Relaxed structures from a DFT study of the aqueous oxidation of the Si-H bond of Si(SiH3)3-H (a cluster model of silicon) by H2O2 with F⁻; 3 further explicit waters, its parts already together

They can include metastable forms and fragments. Learned potentials proposed many of the starting structures.

The reactants' complex (1 F, 18 H, 5 O and 4 Si atoms, charge -1, singlet), relaxed in B3LYP-D4 in a continuum of water:
28
pbc="F F F"
Si 2.757 -0.902 -0.864
Si 2.137 -0.744 1.39
Si 0.518 -2.362 1.9
Si 1.334 1.4 1.889
H 3.345 -1.007 2.235
O -3.287 -0.056 -0.402
O -2.44 0.22 0.736
F -0.087 -0.185 -0.224
O -0.17 1.824 -1.849
O -1.45 -1.82 -1.797
O -2.858 2.169 -1.834
H 1.941 -1.908 -1.592
H 4.182 -1.326 -0.995
H 2.634 0.404 -1.561
H -0.72 -1.744 2.44
H 0.159 -3.17 0.706
H 1.019 -3.312 2.936
H 2.142 2.031 2.974
H 1.412 2.306 0.714
H -0.073 1.363 2.367
H -3.211 0.786 -0.937
H -1.513 0.04 0.387
H -0.085 1.057 -1.214
H 0.343 2.539 -1.443
H -0.797 -1.301 -1.267
H -2.287 -1.411 -1.507
H -1.864 2.136 -1.848
H -3.079 2.973 -1.34

The products' complex (1 F, 18 H, 5 O and 4 Si atoms, charge -1, singlet), relaxed in B3LYP-D4 in a continuum of water:
28
pbc="F F F"
Si -0.348 -0.346 -3.105
Si 0.916 -0.366 -1.12
Si 1.024 1.832 -0.273
Si 3.108 -1.064 -1.593
H -2.419 1.743 1.569
O 0.3 -1.432 0.002
O -2.091 1.926 2.477
F -2.119 -1.333 0.581
O 1.266 -1.167 2.581
O -1.498 -0.753 3.096
O -3.004 1.028 -0.045
H 0.289 0.581 -4.08
H -1.736 0.126 -2.852
H -0.42 -1.699 -3.72
H -0.305 2.499 -0.259
H 1.937 2.644 -1.125
H 1.561 1.828 1.115
H 3.713 -0.156 -2.604
H 3.952 -1.031 -0.368
H 3.127 -2.45 -2.134
H -0.701 -1.398 0.214
H -1.839 1.031 2.8
H 1.726 -0.314 2.591
H 0.999 -1.293 1.639
H -1.787 -1.019 2.185
H -0.524 -0.87 3.066
H -2.462 1.347 -0.782
H -2.667 0.107 0.142

An intermediate (1 F, 18 H, 5 O and 4 Si atoms, charge -1, singlet), relaxed in B3LYP-D4 in a continuum of water:
28
pbc="F F F"
Si 1.624 -1.413 2.35
Si 1.539 0.118 0.581
Si 2.371 -0.452 -1.533
Si 0.761 2.296 0.999
H 2.987 0.619 0.976
O -0.313 -0.371 0.1
O -0.428 -1.782 -0.241
F -3.837 1.192 -0.018
O -1.53 -1.585 -2.777
O -1.66 0.997 -1.854
O -2.437 0.002 1.544
H 0.381 -2.187 2.635
H 1.973 -0.694 3.612
H 2.713 -2.412 2.137
H 3.402 -1.527 -1.417
H 1.396 -0.904 -2.566
H 3.08 0.728 -2.112
H 1.461 3.25 0.09
H -0.698 2.57 0.863
H 1.14 2.686 2.389
H -3.255 0.702 0.673
H -0.772 -1.754 -1.17
H -1.674 -0.618 -2.628
H -0.83 -1.631 -3.447
H -1.106 0.582 -1.146
H -2.505 1.176 -1.4
H -2.22 0.553 2.313
H -1.562 -0.141 1.048

An intermediate (1 F, 18 H, 5 O and 4 Si atoms, charge -1, singlet), relaxed in B3LYP-D4 in a continuum of water:
28
pbc="F F F"
Si 1.307 0.543 1.77
Si -0.704 -0.438 1.079
Si 0.376 -2.653 1.007
Si -2.181 -1.109 2.763
H -1.073 -0.572 -0.357
O -0.751 2.711 -1.006
O -1.687 2.38 -2.05
F -1.559 1.302 0.981
O 1.648 -0.581 -2.249
O 1.858 2.055 -1.616
O -0.822 0.107 -3.203
H 1.363 2.032 1.728
H 2.466 0.04 0.978
H 1.559 0.137 3.183
H 1.213 -3.06 2.185
H -0.55 -3.818 0.803
H 1.33 -2.755 -0.154
H -3.136 -2.13 2.241
H -3.002 -0.033 3.389
H -1.415 -1.769 3.86
H -1.083 2.181 -0.22
H 0.932 2.306 -1.381
H 0.057 -0.207 -2.867
H 1.627 -1.164 -1.474
H 1.824 0.328 -1.9
H 2.403 2.378 -0.883
H -1.308 1.548 -2.455
H -0.693 0.241 -4.154
